Relaxed structures from a DFT study of an adlayer of atomic F on Ni/Si-terminated NiSi(010) (axes b < a < c)

They can include metastable forms and reference structures, such as a clean host or a free molecule. Learned potentials proposed many of the starting structures, and made any amorphous part.

A slab (F9Ni40Si40), relaxed in rev-vdW-DF2 with the first 32 atoms held:
89
Lattice="11.2008 0 0 -5.6004 10.3126 0 0 0 22.5" pbc="T T F"
Ni 1.742 0.04 6
Ni 7.342 0.04 6
Si -0.473 0.931 6
Si 5.128 0.931 6
Ni 1.058 2.618 6
Ni 6.659 2.618 6
Si 3.273 3.509 6
Si 8.873 3.509 6
Ni 1.742 5.196 6
Ni 7.343 5.196 6
Si -0.473 6.087 6
Si 5.128 6.087 6
Ni 1.058 7.774 6
Ni 6.659 7.774 6
Si -2.328 8.666 6
Si 3.273 8.666 6
Si 2.328 1.647 7.682
Si 7.928 1.647 7.682
Ni -1.058 2.538 7.682
Ni 4.542 2.538 7.682
Si 0.473 4.225 7.682
Si 6.073 4.225 7.682
Ni -1.742 5.117 7.682
Ni 3.858 5.117 7.682
Si -3.273 6.803 7.682
Si 2.328 6.803 7.682
Ni -1.058 7.695 7.682
Ni 4.542 7.695 7.682
Si 0.473 9.382 7.682
Si 6.073 9.382 7.682
Ni -1.742 10.273 7.682
Ni 3.858 10.273 7.682
Si -0.465 0.93 9.338
Si 5.125 0.939 9.349
Si 8.873 3.511 9.339
Ni 7.356 5.205 9.338
Si 3.26 8.678 9.341
Ni 1.748 0.04 9.369
Ni 7.337 0.056 9.371
Ni 1.061 2.628 9.362
Ni 6.653 2.632 9.352
Si 3.276 3.518 9.351
Ni 1.74 5.203 9.372
Si -0.494 6.1 9.364
Si 5.129 6.096 9.35
Ni 1.049 7.783 9.375
Ni 6.662 7.776 9.387
Si -2.331 8.658 9.357
Si 2.423 1.665 10.982
Si 7.984 1.684 11.004
Ni -1.068 2.509 11.015
Si 0.374 4.239 10.981
Si 6.036 4.236 10.967
Si 2.421 6.807 10.986
Ni 4.519 7.696 11.031
Si 0.377 9.393 10.995
Si 5.985 9.401 10.99
Ni -1.721 10.264 11.05
Ni 3.868 10.274 11.039
Ni 4.542 2.53 11.056
Ni -1.755 5.098 11.073
Ni 3.908 5.092 11.067
Si -3.241 6.776 11.058
Ni -1.105 7.676 11.068
Ni 1.717 0.102 12.402
Ni 7.306 0.096 12.407
Ni 1.082 2.672 12.386
Ni 1.708 5.242 12.391
Ni 1.088 7.823 12.393
Ni 6.659 7.856 12.444
Ni 6.732 2.7 12.533
Ni 7.295 5.211 12.559
Si -0.374 0.954 12.66
Si 5.231 0.984 12.692
Si 3.171 3.532 12.685
Si 8.898 3.507 12.665
Si -0.378 6.12 12.684
Si 5.176 6.168 12.67
Si -2.432 8.701 12.689
Si 3.173 8.704 12.667
F 6.564 4.023 13.995
F 10.228 0.83 14.15
F 4.552 6.038 14.144
F 4.609 0.831 14.168
F -1.746 3.398 14.165
F 3.705 3.4 14.193
F -0.962 5.994 14.18
F -1.835 8.565 14.178
F 3.761 8.594 14.162

A slab (F9Ni40Si40), relaxed in rev-vdW-DF2 with the first 32 atoms held:
89
Lattice="11.2008 0 0 -5.6004 10.3126 0 0 0 22.5" pbc="T T F"
Ni 1.742 0.04 6
Ni 7.342 0.04 6
Si -0.473 0.931 6
Si 5.128 0.931 6
Ni 1.058 2.618 6
Ni 6.659 2.618 6
Si 3.273 3.509 6
Si 8.873 3.509 6
Ni 1.742 5.196 6
Ni 7.343 5.196 6
Si -0.473 6.087 6
Si 5.128 6.087 6
Ni 1.058 7.774 6
Ni 6.659 7.774 6
Si -2.328 8.666 6
Si 3.273 8.666 6
Si 2.328 1.647 7.682
Si 7.928 1.647 7.682
Ni -1.058 2.538 7.682
Ni 4.542 2.538 7.682
Si 0.473 4.225 7.682
Si 6.073 4.225 7.682
Ni -1.742 5.117 7.682
Ni 3.858 5.117 7.682
Si -3.273 6.803 7.682
Si 2.328 6.803 7.682
Ni -1.058 7.695 7.682
Ni 4.542 7.695 7.682
Si 0.473 9.382 7.682
Si 6.073 9.382 7.682
Ni -1.742 10.273 7.682
Ni 3.858 10.273 7.682
Si 5.147 0.944 9.339
Si 3.25 3.504 9.323
Si 8.863 3.517 9.344
Ni 1.719 5.202 9.345
Si -0.474 6.1 9.346
Ni 6.653 7.784 9.349
Si -2.331 8.67 9.345
Ni 1.741 0.04 9.361
Ni 7.363 0.035 9.36
Si -0.478 0.93 9.357
Ni 1.042 2.628 9.36
Ni 6.654 2.644 9.372
Ni 7.339 5.212 9.37
Si 5.119 6.113 9.369
Ni 1.082 7.779 9.373
Si 3.315 8.651 9.393
Si 2.398 1.653 10.963
Si 8.007 1.657 10.981
Ni -1.095 2.522 11.043
Ni 4.512 2.53 11.038
Si 0.362 4.245 10.98
Si 5.95 4.283 10.996
Ni 3.841 5.036 10.952
Ni -1.748 5.111 11.04
Si -3.195 6.836 10.989
Si 2.45 6.792 10.99
Ni -1.073 7.68 11.024
Si 0.391 9.396 10.972
Si 5.999 9.379 11.002
Ni -1.712 10.279 11.027
Ni 3.887 10.251 11.058
Ni 4.568 7.62 11.172
Ni 1.73 0.114 12.412
Ni 7.325 0.082 12.386
Ni 1.061 2.665 12.373
Ni 6.677 2.699 12.383
Ni 1.709 5.227 12.394
Ni 7.258 5.272 12.419
Ni 1.084 7.816 12.365
Ni 6.792 7.905 12.452
Si -0.378 0.954 12.678
Si 5.248 0.962 12.655
Si 3.148 3.491 12.658
Si 8.759 3.561 12.667
Si -0.383 6.115 12.658
Si -2.343 8.736 12.671
Si 3.168 8.669 12.698
Si 5.351 6.323 13.161
F 4.069 5.751 13.97
F 3.705 3.238 14.147
F -0.989 6 14.146
F 4.697 0.807 14.16
F 10.227 0.819 14.168
F -1.842 3.428 14.156
F -1.738 8.602 14.157
F 3.654 8.569 14.233
F 5.986 7.155 14.461

A slab (F10Ni40Si40), relaxed in rev-vdW-DF2 with the first 32 atoms held:
90
Lattice="11.2008 0 0 -5.6004 10.3126 0 0 0 22.5" pbc="T T F"
Ni 1.742 0.04 6
Ni 7.342 0.04 6
Si -0.473 0.931 6
Si 5.128 0.931 6
Ni 1.058 2.618 6
Ni 6.659 2.618 6
Si 3.273 3.509 6
Si 8.873 3.509 6
Ni 1.742 5.196 6
Ni 7.343 5.196 6
Si -0.473 6.087 6
Si 5.128 6.087 6
Ni 1.058 7.774 6
Ni 6.659 7.774 6
Si -2.328 8.666 6
Si 3.273 8.666 6
Si 2.328 1.647 7.682
Si 7.928 1.647 7.682
Ni -1.058 2.538 7.682
Ni 4.542 2.538 7.682
Si 0.473 4.225 7.682
Si 6.073 4.225 7.682
Ni -1.742 5.117 7.682
Ni 3.858 5.117 7.682
Si -3.273 6.803 7.682
Si 2.328 6.803 7.682
Ni -1.058 7.695 7.682
Ni 4.542 7.695 7.682
Si 0.473 9.382 7.682
Si 6.073 9.382 7.682
Ni -1.742 10.273 7.682
Ni 3.858 10.273 7.682
Ni 7.337 0.047 9.34
Si 5.154 0.939 9.316
Ni 1.745 5.201 9.346
Si 3.256 8.649 9.33
Si -2.357 8.675 9.331
Ni 1.739 0.067 9.372
Si -0.477 0.966 9.37
Ni 1.055 2.643 9.353
Ni 6.713 2.626 9.358
Si 3.284 3.543 9.361
Si 8.926 3.504 9.396
Ni 7.338 5.188 9.366
Si -0.479 6.085 9.357
Si 5.096 6.086 9.389
Ni 1.044 7.776 9.355
Ni 6.632 7.788 9.365
Ni 4.561 2.468 10.933
Ni 3.851 10.187 10.947
Si 8.084 1.647 10.985
Si 2.449 1.714 10.96
Si 5.955 4.227 10.975
Si 0.407 4.257 11.011
Ni -1.718 5.098 11.045
Si -3.203 6.82 10.964
Si 2.374 6.798 10.984
Ni -1.11 7.704 11.029
Si 0.377 9.399 10.951
Si 5.954 9.441 10.988
Ni -1.737 10.272 11.019
Ni 4.497 7.679 11.061
Ni -0.991 2.472 11.195
Ni 3.843 5.073 11.179
Ni 6.687 2.644 12.35
Ni 7.336 5.228 12.349
Ni 7.328 0.073 12.369
Ni 1.666 0.166 12.395
Ni 1.311 2.785 12.443
Ni 1.034 7.853 12.389
Ni 6.668 7.862 12.369
Ni 1.609 5.354 12.481
Si 5.238 0.921 12.632
Si -2.467 8.736 12.647
Si 8.775 3.507 12.697
Si 5.271 6.104 12.687
Si -0.472 6.165 12.684
Si 3.14 8.645 12.672
Si -0.192 1.249 13.194
Si 3.188 3.846 13.161
F 9.763 0.571 13.975
F 4.445 3.254 13.992
F 4.649 0.714 14.115
F -1.911 8.585 14.15
F 9.221 3.431 14.244
F -1.076 6.03 14.17
F 4.883 6.003 14.248
F 3.673 8.367 14.164
F 2.537 4.711 14.43
F 0.363 2.127 14.483

A slab (F10Ni40Si40), relaxed in rev-vdW-DF2 with the first 32 atoms held:
90
Lattice="11.2008 0 0 -5.6004 10.3126 0 0 0 22.5" pbc="T T F"
Ni 1.742 0.04 6
Ni 7.342 0.04 6
Si -0.473 0.931 6
Si 5.128 0.931 6
Ni 1.058 2.618 6
Ni 6.659 2.618 6
Si 3.273 3.509 6
Si 8.873 3.509 6
Ni 1.742 5.196 6
Ni 7.343 5.196 6
Si -0.473 6.087 6
Si 5.128 6.087 6
Ni 1.058 7.774 6
Ni 6.659 7.774 6
Si -2.328 8.666 6
Si 3.273 8.666 6
Si 2.328 1.647 7.682
Si 7.928 1.647 7.682
Ni -1.058 2.538 7.682
Ni 4.542 2.538 7.682
Si 0.473 4.225 7.682
Si 6.073 4.225 7.682
Ni -1.742 5.117 7.682
Ni 3.858 5.117 7.682
Si -3.273 6.803 7.682
Si 2.328 6.803 7.682
Ni -1.058 7.695 7.682
Ni 4.542 7.695 7.682
Si 0.473 9.382 7.682
Si 6.073 9.382 7.682
Ni -1.742 10.273 7.682
Ni 3.858 10.273 7.682
Si 5.119 0.952 9.342
Ni 6.647 2.643 9.332
Ni 7.367 5.208 9.339
Si -2.353 8.657 9.343
Ni 7.346 0.03 9.354
Ni 1.741 0.057 9.371
Si -0.475 0.96 9.363
Ni 1.064 2.642 9.374
Si 3.313 3.549 9.377
Si 8.899 3.524 9.367
Ni 1.739 5.195 9.369
Si -0.505 6.091 9.373
Si 5.12 6.089 9.378
Ni 1.058 7.762 9.37
Ni 6.643 7.782 9.374
Si 3.287 8.662 9.364
Si 7.975 1.667 10.913
Si 0.343 9.376 10.939
Si 2.432 1.69 10.982
Si 0.379 4.243 10.988
Si 6.103 4.272 11.001
Si -3.257 6.796 11.031
Si 2.44 6.783 10.976
Si 5.989 9.384 10.993
Ni -1.75 10.261 11.03
Ni 4.57 2.552 11.075
Ni -1.748 5.1 11.107
Ni -1.12 7.667 11.055
Ni 4.526 7.67 11.083
Ni 3.876 10.28 11.056
Ni -1.137 2.538 11.151
Ni 3.98 5.101 11.179
Ni 7.276 0.081 12.317
Ni 1.699 0.125 12.39
Ni 6.659 2.626 12.429
Ni 1.099 2.689 12.406
Ni 1.709 5.252 12.414
Ni 1.114 7.85 12.356
Ni 7.465 5.194 12.54
Ni 6.607 7.789 12.459
Si 5.188 0.909 12.655
Si -0.376 0.965 12.692
Si 3.186 3.531 12.715
Si -0.355 6.191 12.697
Si -2.489 8.701 12.658
Si 3.171 8.753 12.691
Si 9.111 3.581 12.982
Si 5.039 6.139 12.982
F 8.069 2.635 13.934
F 5.993 5.154 14.003
F 3.908 6.324 14.131
F 4.629 0.82 14.162
F 10.284 0.923 14.208
F 3.752 3.397 14.219
F -1 3.749 14.168
F -0.925 6.26 14.202
F -1.941 8.633 14.169
F 3.747 8.822 14.193

A slab (F10Ni40Si40), relaxed in rev-vdW-DF2 with the first 32 atoms held:
90
Lattice="11.2008 0 0 -5.6004 10.3126 0 0 0 22.5" pbc="T T F"
Ni 1.742 0.04 6
Ni 7.342 0.04 6
Si -0.473 0.931 6
Si 5.128 0.931 6
Ni 1.058 2.618 6
Ni 6.659 2.618 6
Si 3.273 3.509 6
Si 8.873 3.509 6
Ni 1.742 5.196 6
Ni 7.343 5.196 6
Si -0.473 6.087 6
Si 5.128 6.087 6
Ni 1.058 7.774 6
Ni 6.659 7.774 6
Si -2.328 8.666 6
Si 3.273 8.666 6
Si 2.328 1.647 7.682
Si 7.928 1.647 7.682
Ni -1.058 2.538 7.682
Ni 4.542 2.538 7.682
Si 0.473 4.225 7.682
Si 6.073 4.225 7.682
Ni -1.742 5.117 7.682
Ni 3.858 5.117 7.682
Si -3.273 6.803 7.682
Si 2.328 6.803 7.682
Ni -1.058 7.695 7.682
Ni 4.542 7.695 7.682
Si 0.473 9.382 7.682
Si 6.073 9.382 7.682
Ni -1.742 10.273 7.682
Ni 3.858 10.273 7.682
Si 3.255 3.508 9.331
Ni 1.711 5.196 9.347
Si 5.179 6.064 9.313
Si -2.318 8.696 9.347
Si 3.213 8.698 9.275
Ni 1.746 0.068 9.372
Ni 7.306 0.065 9.357
Si -0.468 0.96 9.375
Si 5.114 0.955 9.355
Ni 1.049 2.636 9.358
Ni 6.684 2.621 9.384
Si 8.935 3.478 9.402
Ni 7.379 5.166 9.391
Si -0.487 6.096 9.362
Ni 1.042 7.791 9.384
Ni 6.674 7.8 9.36
Ni 4.55 7.696 10.798
Ni 3.873 5.065 10.924
Si -3.192 6.83 10.923
Si 2.472 6.794 10.936
Si 8.059 1.636 11.01
Si 2.376 1.686 11.017
Ni 4.506 2.521 11.046
Si 0.405 4.226 11.026
Si 5.936 4.257 10.969
Si 0.348 9.418 10.997
Si 6.002 9.418 11.005
Ni 3.877 10.194 10.952
Ni -1.711 5.098 11.055
Ni -1.121 7.696 11.088
Ni -1.762 10.287 11.062
Ni -1.029 2.467 11.223
Ni 7.331 5.245 12.329
Ni 1.106 7.822 12.329
Ni 7.342 0.052 12.4
Ni 6.682 2.694 12.363
Ni 1.765 5.289 12.392
Ni 6.661 7.731 12.434
Ni 1.631 0.131 12.471
Ni 1.223 2.776 12.51
Si 3.211 8.605 12.54
Si 5.247 0.971 12.665
Si 3.299 3.649 12.69
Si 8.761 3.552 12.734
Si -0.342 6.127 12.67
Si -2.486 8.739 12.687
Si -0.275 1.197 13.193
F 4.039 8.183 13.865
F 9.69 0.523 14.003
F 3.986 3.592 14.146
F 4.634 0.863 14.153
F -0.905 5.972 14.17
Si 6.624 6.179 14.181
F -1.882 8.589 14.172
F 9.22 3.426 14.274
F 0.324 2.05 14.492
F 5.214 5.95 14.881
F 7.642 6.321 15.395

A slab (F10Ni40Si40), relaxed in rev-vdW-DF2 with the first 32 atoms held:
90
Lattice="11.2008 0 0 -5.6004 10.3126 0 0 0 22.5" pbc="T T F"
Ni 1.742 0.04 6
Ni 7.342 0.04 6
Si -0.473 0.931 6
Si 5.128 0.931 6
Ni 1.058 2.618 6
Ni 6.659 2.618 6
Si 3.273 3.509 6
Si 8.873 3.509 6
Ni 1.742 5.196 6
Ni 7.343 5.196 6
Si -0.473 6.087 6
Si 5.128 6.087 6
Ni 1.058 7.774 6
Ni 6.659 7.774 6
Si -2.328 8.666 6
Si 3.273 8.666 6
Si 2.328 1.647 7.682
Si 7.928 1.647 7.682
Ni -1.058 2.538 7.682
Ni 4.542 2.538 7.682
Si 0.473 4.225 7.682
Si 6.073 4.225 7.682
Ni -1.742 5.117 7.682
Ni 3.858 5.117 7.682
Si -3.273 6.803 7.682
Si 2.328 6.803 7.682
Ni -1.058 7.695 7.682
Ni 4.542 7.695 7.682
Si 0.473 9.382 7.682
Si 6.073 9.382 7.682
Ni -1.742 10.273 7.682
Ni 3.858 10.273 7.682
Si -0.465 0.912 9.339
Si 5.136 0.912 9.339
Si 3.258 3.497 9.343
Si 8.858 3.497 9.343
Si -0.453 6.143 9.303
Si 5.147 6.143 9.303
Ni 1.747 0.049 9.386
Ni 7.347 0.049 9.386
Ni 1.072 2.608 9.367
Ni 6.672 2.608 9.367
Ni 1.724 5.208 9.389
Ni 7.324 5.208 9.389
Ni 1.063 7.809 9.376
Ni 6.664 7.809 9.376
Si -2.325 8.679 9.36
Si 3.275 8.679 9.36
Ni -1.055 2.462 10.946
Ni 4.545 2.462 10.946
Si 0.307 4.234 10.91
Si 5.907 4.234 10.91
Ni -1.743 5.135 10.86
Ni 3.857 5.135 10.86
Si 2.463 1.681 10.99
Si 8.063 1.681 10.99
Si -3.226 6.822 11.025
Si 2.375 6.822 11.025
Si 0.407 9.388 11.032
Si 6.008 9.388 11.032
Ni -1.099 7.691 11.064
Ni 4.501 7.691 11.064
Ni -1.704 10.258 11.09
Ni 3.897 10.258 11.09
Ni 1.05 2.684 12.333
Ni 6.651 2.684 12.333
Ni 1.712 0.146 12.439
Ni 7.313 0.146 12.439
Ni 1.693 5.129 12.392
Ni 7.294 5.129 12.392
Ni 1.063 7.816 12.47
Ni 6.663 7.816 12.47
Si -0.388 6.075 12.588
Si 5.213 6.075 12.588
Si -0.39 1.016 12.707
Si 5.21 1.016 12.707
Si -2.449 8.71 12.702
Si 3.151 8.71 12.702
F -1.156 5.75 13.97
F 4.444 5.75 13.97
Si 1.88 3.621 14.135
Si 7.48 3.621 14.135
F 4.562 0.915 14.178
F 10.162 0.915 14.178
F -1.812 8.528 14.176
F 3.788 8.528 14.176
F 3.321 3.346 14.753
F 8.921 3.346 14.754
F 0.93 3.783 15.404
F 6.529 3.783 15.404

A slab (F12Ni40Si40), relaxed in rev-vdW-DF2 with the first 32 atoms held:
92
Lattice="11.2008 0 0 -5.6004 10.3126 0 0 0 22.5" pbc="T T F"
Ni 1.742 0.04 6
Ni 7.342 0.04 6
Si -0.473 0.931 6
Si 5.128 0.931 6
Ni 1.058 2.618 6
Ni 6.659 2.618 6
Si 3.273 3.509 6
Si 8.873 3.509 6
Ni 1.742 5.196 6
Ni 7.343 5.196 6
Si -0.473 6.087 6
Si 5.128 6.087 6
Ni 1.058 7.774 6
Ni 6.659 7.774 6
Si -2.328 8.666 6
Si 3.273 8.666 6
Si 2.328 1.647 7.682
Si 7.928 1.647 7.682
Ni -1.058 2.538 7.682
Ni 4.542 2.538 7.682
Si 0.473 4.225 7.682
Si 6.073 4.225 7.682
Ni -1.742 5.117 7.682
Ni 3.858 5.117 7.682
Si -3.273 6.803 7.682
Si 2.328 6.803 7.682
Ni -1.058 7.695 7.682
Ni 4.542 7.695 7.682
Si 0.473 9.382 7.682
Si 6.073 9.382 7.682
Ni -1.742 10.273 7.682
Ni 3.858 10.273 7.682
Ni 1.718 0.076 9.316
Ni 7.319 0.076 9.316
Si -0.452 6.087 9.348
Si 5.148 6.087 9.348
Si -2.338 8.697 9.324
Si 3.262 8.697 9.324
Si -0.527 1 9.408
Si 5.073 1 9.408
Ni 1.068 2.619 9.351
Ni 6.668 2.619 9.351
Si 3.33 3.466 9.425
Si 8.93 3.466 9.425
Ni 1.764 5.161 9.368
Ni 7.364 5.161 9.368
Ni 1.046 7.802 9.353
Ni 6.646 7.802 9.353
Si -3.163 6.822 10.9
Si 2.438 6.822 10.9
Si 0.374 9.464 10.92
Si 5.975 9.464 10.92
Si 2.358 1.666 11.025
Si 7.959 1.666 11.025
Si 0.393 4.179 10.984
Si 5.994 4.179 10.985
Ni -1.704 5.101 11.05
Ni 3.897 5.101 11.05
Ni -1.073 7.717 11.041
Ni 4.527 7.717 11.041
Ni -1.787 10.228 11.023
Ni 3.814 10.228 11.023
Ni -1.079 2.43 11.339
Ni 4.522 2.43 11.339
Ni 1.692 5.324 12.338
Ni 7.293 5.324 12.339
Ni 1.099 7.849 12.293
Ni 6.699 7.849 12.293
Ni 1.716 0.06 12.472
Ni 7.316 0.06 12.472
Ni 1.134 2.73 12.503
Ni 6.734 2.73 12.503
Si 3.146 3.677 12.729
Si 8.747 3.677 12.73
Si -0.371 6.164 12.661
Si 5.229 6.164 12.661
Si -2.421 8.636 12.662
Si 3.18 8.636 12.662
Si -0.651 1.489 13.496
Si 4.949 1.488 13.496
F 0.185 0.075 13.818
F 5.786 0.074 13.818
F 3.576 1.085 14.246
F 9.177 1.085 14.246
F -0.91 6.082 14.174
F 4.69 6.082 14.174
F -1.874 8.582 14.174
F 3.727 8.582 14.174
F 3.536 3.745 14.297
F 9.136 3.745 14.298
F 0.158 2.401 14.589
F 5.758 2.401 14.589

A slab (F12Ni40Si40), relaxed in rev-vdW-DF2 with the first 32 atoms held:
92
Lattice="11.2008 0 0 -5.6004 10.3126 0 0 0 22.5" pbc="T T F"
Ni 1.742 0.04 6
Ni 7.342 0.04 6
Si -0.473 0.931 6
Si 5.128 0.931 6
Ni 1.058 2.618 6
Ni 6.659 2.618 6
Si 3.273 3.509 6
Si 8.873 3.509 6
Ni 1.742 5.196 6
Ni 7.343 5.196 6
Si -0.473 6.087 6
Si 5.128 6.087 6
Ni 1.058 7.774 6
Ni 6.659 7.774 6
Si -2.328 8.666 6
Si 3.273 8.666 6
Si 2.328 1.647 7.682
Si 7.928 1.647 7.682
Ni -1.058 2.538 7.682
Ni 4.542 2.538 7.682
Si 0.473 4.225 7.682
Si 6.073 4.225 7.682
Ni -1.742 5.117 7.682
Ni 3.858 5.117 7.682
Si -3.273 6.803 7.682
Si 2.328 6.803 7.682
Ni -1.058 7.695 7.682
Ni 4.542 7.695 7.682
Si 0.473 9.382 7.682
Si 6.073 9.382 7.682
Ni -1.742 10.273 7.682
Ni 3.858 10.273 7.682
Ni 1.758 0.069 9.323
Ni 1.034 2.638 9.336
Si 3.251 3.508 9.319
Ni 1.721 5.205 9.32
Si -2.305 8.692 9.345
Si 3.232 8.697 9.315
Ni 7.311 0.064 9.372
Si -0.497 0.982 9.403
Si 5.113 0.958 9.361
Ni 6.692 2.624 9.383
Ni 7.37 5.16 9.402
Si -0.485 6.098 9.386
Si 5.119 6.087 9.353
Ni 1.043 7.8 9.396
Ni 6.672 7.771 9.361
Si 8.976 3.5 9.45
Si 5.883 4.25 10.927
Si -3.134 6.81 10.888
Ni 4.514 7.688 10.903
Si 6.017 9.398 10.889
Si 2.327 1.708 11.001
Si 8.071 1.661 11.001
Ni 4.479 2.516 11.049
Si 0.501 4.218 11.006
Ni 3.793 5.052 10.968
Si 2.409 6.806 10.996
Si 0.355 9.422 11.022
Ni 3.908 10.213 11.024
Ni -1.098 7.702 11.113
Ni -1.796 10.302 11.066
Ni -1.614 5.104 11.189
Ni -1.015 2.487 11.395
Ni 6.671 2.732 12.34
Ni 7.242 5.283 12.269
Ni 6.649 7.731 12.308
Ni 1.633 0.12 12.428
Ni 7.341 0.097 12.4
Ni 1.041 7.797 12.402
Ni 1.829 5.269 12.526
Ni 1.227 2.745 12.569
Si 3.159 8.643 12.606
Si 5.255 0.988 12.655
Si 3.326 3.568 12.725
Si -2.527 8.741 12.668
Si 8.682 3.672 12.782
Si -0.589 6.224 12.969
Si -0.656 1.519 13.525
F 0.172 0.098 13.84
F 0.39 5.239 13.964
Si 6.29 6.227 14.015
F 3.831 8.429 14.057
F 4.714 0.906 14.169
F 3.967 3.485 14.199
F -1.63 6.486 14.173
F -2.064 8.927 14.197
F 9.188 1.105 14.295
F 9.086 3.738 14.349
F 4.776 5.981 14.454
F 0.179 2.433 14.6
F 7.056 6.363 15.402

A slab (F12Ni40Si40), relaxed in rev-vdW-DF2 with the first 32 atoms held:
92
Lattice="11.2008 0 0 -5.6004 10.3126 0 0 0 22.5" pbc="T T F"
Ni 1.742 0.04 6
Ni 7.342 0.04 6
Si -0.473 0.931 6
Si 5.128 0.931 6
Ni 1.058 2.618 6
Ni 6.659 2.618 6
Si 3.273 3.509 6
Si 8.873 3.509 6
Ni 1.742 5.196 6
Ni 7.343 5.196 6
Si -0.473 6.087 6
Si 5.128 6.087 6
Ni 1.058 7.774 6
Ni 6.659 7.774 6
Si -2.328 8.666 6
Si 3.273 8.666 6
Si 2.328 1.647 7.682
Si 7.928 1.647 7.682
Ni -1.058 2.538 7.682
Ni 4.542 2.538 7.682
Si 0.473 4.225 7.682
Si 6.073 4.225 7.682
Ni -1.742 5.117 7.682
Ni 3.858 5.117 7.682
Si -3.273 6.803 7.682
Si 2.328 6.803 7.682
Ni -1.058 7.695 7.682
Ni 4.542 7.695 7.682
Si 0.473 9.382 7.682
Si 6.073 9.382 7.682
Ni -1.742 10.273 7.682
Ni 3.858 10.273 7.682
Si 5.158 0.94 9.32
Ni 6.672 2.646 9.314
Ni 1.758 5.195 9.336
Si -0.472 6.09 9.343
Ni 1.055 7.777 9.347
Ni 1.738 0.045 9.354
Ni 7.371 0.054 9.362
Si -0.5 0.966 9.362
Ni 1.055 2.646 9.352
Si 8.888 3.528 9.371
Si 3.336 3.575 9.411
Ni 7.323 5.203 9.384
Si 5.056 6.073 9.441
Ni 6.633 7.762 9.375
Si -2.326 8.676 9.354
Si 3.285 8.664 9.384
Si 2.456 1.684 10.88
Si 5.934 9.394 10.929
Si 7.952 1.701 10.976
Ni 4.592 2.471 11.011
Si 6.014 4.226 11.026
Si 0.424 4.28 10.987
Si -3.163 6.815 10.966
Si 2.344 6.767 10.98
Si 0.453 9.402 10.979
Ni -1.68 10.278 11.039
Ni -1.104 2.555 11.15
Ni -1.699 5.109 11.054
Ni -1.031 7.706 11.056
Ni 3.856 10.296 11.091
Ni 4.444 7.663 11.17
Ni 3.851 5.028 11.356
Ni 1.716 0.107 12.274
Ni 6.734 7.889 12.341
Ni 7.384 0.046 12.423
Ni 1.145 2.681 12.371
Ni 7.424 5.21 12.408
Ni 6.648 2.684 12.53
Ni 1.6 5.297 12.517
Ni 1.052 7.857 12.486
Si 5.266 0.893 12.665
Si -0.326 0.996 12.679
Si -0.464 6.188 12.712
Si 5.37 6.167 12.721
Si -2.407 8.745 12.666
Si 9.051 3.602 12.953
Si 3.468 8.783 12.961
Si 3.441 4.067 13.488
F 2.601 2.659 13.814
F 8.106 2.629 13.986
F 2.487 7.817 13.96
F -1.028 3.844 14.102
F 4.569 8.993 14.131
F 4.714 0.828 14.175
F 10.409 1.152 14.213
F 4.812 3.638 14.236
F -1.069 6.324 14.198
F -1.902 8.727 14.192
F 4.981 6.252 14.293
F 2.651 4.996 14.578

A slab (F16Ni40Si40), relaxed in rev-vdW-DF2 with the first 32 atoms held:
96
Lattice="11.2008 0 0 -5.6004 10.3126 0 0 0 22.5" pbc="T T F"
Ni 1.742 0.04 6
Ni 7.342 0.04 6
Si -0.473 0.931 6
Si 5.128 0.931 6
Ni 1.058 2.618 6
Ni 6.659 2.618 6
Si 3.273 3.509 6
Si 8.873 3.509 6
Ni 1.742 5.196 6
Ni 7.343 5.196 6
Si -0.473 6.087 6
Si 5.128 6.087 6
Ni 1.058 7.774 6
Ni 6.659 7.774 6
Si -2.328 8.666 6
Si 3.273 8.666 6
Si 2.328 1.647 7.682
Si 7.928 1.647 7.682
Ni -1.058 2.538 7.682
Ni 4.542 2.538 7.682
Si 0.473 4.225 7.682
Si 6.073 4.225 7.682
Ni -1.742 5.117 7.682
Ni 3.858 5.117 7.682
Si -3.273 6.803 7.682
Si 2.328 6.803 7.682
Ni -1.058 7.695 7.682
Ni 4.542 7.695 7.682
Si 0.473 9.382 7.682
Si 6.073 9.382 7.682
Ni -1.742 10.273 7.682
Ni 3.858 10.273 7.682
Ni 1.748 0.032 9.29
Si -0.454 0.901 9.338
Si 5.132 0.991 9.328
Ni 1.045 2.631 9.296
Si 3.234 3.484 9.321
Ni 1.72 5.204 9.322
Si -2.348 8.643 9.336
Si 3.281 8.713 9.347
Ni 7.339 0.075 9.387
Ni 6.678 2.665 9.375
Si 8.949 3.647 9.428
Ni 7.325 5.226 9.4
Si -0.502 6.036 9.428
Si 5.088 6.114 9.385
Ni 1.082 7.77 9.354
Ni 6.675 7.76 9.401
Si 8.113 1.743 10.931
Ni -0.95 2.525 10.922
Si 5.893 4.288 10.933
Ni 3.795 5.007 10.949
Si 2.479 6.831 10.948
Ni -1.067 7.616 10.883
Si 0.33 9.382 10.936
Ni -1.792 10.286 10.901
Si 2.224 1.605 10.977
Si 0.494 4.269 11.031
Ni 4.573 7.748 10.989
Si -5.072 9.414 11.024
Ni 4.36 2.497 11.116
Si -3.114 6.822 11.081
Ni 3.974 10.299 11.156
Ni -1.598 5.048 11.634
Ni 6.6 2.669 12.235
Ni 7.309 0.169 12.26
Ni 1.04 7.794 12.295
Ni 1.938 5.202 12.445
Ni 7.05 5.402 12.449
Ni 1.027 2.645 12.548
Ni 1.662 0.1 12.591
Si 5.211 0.905 12.57
Ni 6.839 7.87 12.562
Si 3.078 8.726 12.608
Si 10.627 1.034 12.877
Si 3.559 3.604 12.956
Si 8.433 3.563 13.058
F 9.491 2.139 13.714
Si -0.709 5.39 13.677
F -1.366 8.518 13.819
F 0.639 6.401 13.853
F 2.564 2.707 13.977
F 4.761 3.689 14.046
F 4.762 0.803 14.107
F 4.14 6.103 14.053
Si 5.747 6.301 14.196
Si -2.942 8.621 14.174
F 3.329 8.616 14.189
F 10.781 0.23 14.275
F -0.021 4.088 14.381
F -3.168 10.217 14.548
F 8.213 3.872 14.633
F 5.7 7.865 14.678
F -1.585 6.037 14.831
F 6.177 5.539 15.52
F -3.068 7.984 15.623
